Relaxed crystal structures

NaInTeSe (I212121), relaxed in HSEsol:
{"group": "I2_12_12_1", "cell": {"a": 6.788, "b": 7.042, "c": 11.071}, "sites": [["Na", "4c", 0, 0.25, 0.0947], ["In", "4c", 0, 0.25, 0.6202], ["Te", "4a", 0.7299, 0, 0.25], ["Se", "4b", 0.25, 0.9518, 0]]}

LiInTe2 (I-42d), relaxed in HSEsol:
{"group": "I-42d", "cell": {"a": 6.411, "c": 12.509}, "sites": [["Li", "4a", 0, 0, 0], ["In", "4b", 0, 0, 0.5], ["Te", "8d", 0.2445, 0.25, 0.125]]}

CaMg3Te4 (I-42m), relaxed in HSEsol:
{"group": "I-42m", "cell": {"a": 6.593, "c": 13.061}, "sites": [["Ca", "2a", 0, 0, 0], ["Mg", "2b", 0, 0, 0.5], ["Mg", "4d", 0, 0.5, 0.25], ["Te", "8i", 0.2664, 0.2664, 0.1323]]}

CaTe (F-43m), relaxed in HSEsol:
{"group": "F-43m", "cell": {"a": 7.028}, "sites": [["Ca", "4a", 0, 0, 0], ["Te", "4c", 0.25, 0.25, 0.25]]}

NaMg2AlTe4 (I-4), relaxed in HSEsol:
{"group": "I-4", "cell": {"a": 6.397, "c": 13.063}, "sites": [["Mg", "2a", 0, 0, 0], ["Al", "2b", 0, 0, 0.5], ["Mg", "2c", 0, 0.5, 0.25], ["Na", "2d", 0, 0.5, 0.75], ["Te", "8g", 0.2505, 0.2765, 0.1147]]}

LiMg2AlTe4 (I-4), relaxed in HSEsol:
{"group": "I-4", "cell": {"a": 6.272, "c": 12.604}, "sites": [["Mg", "2a", 0, 0, 0], ["Al", "2b", 0, 0, 0.5], ["Mg", "2c", 0, 0.5, 0.25], ["Li", "2d", 0, 0.5, 0.75], ["Te", "8g", 0.2669, 0.2582, 0.1226]]}

MgTe (P42/mnm), relaxed in HSEsol:
{"group": "P4_2/mnm", "cell": {"a": 7.746, "c": 4.603}, "sites": [["Mg", "4g", 0.3299, 0.6701, 0], ["Te", "4f", 0.3095, 0.3095, 0]]}
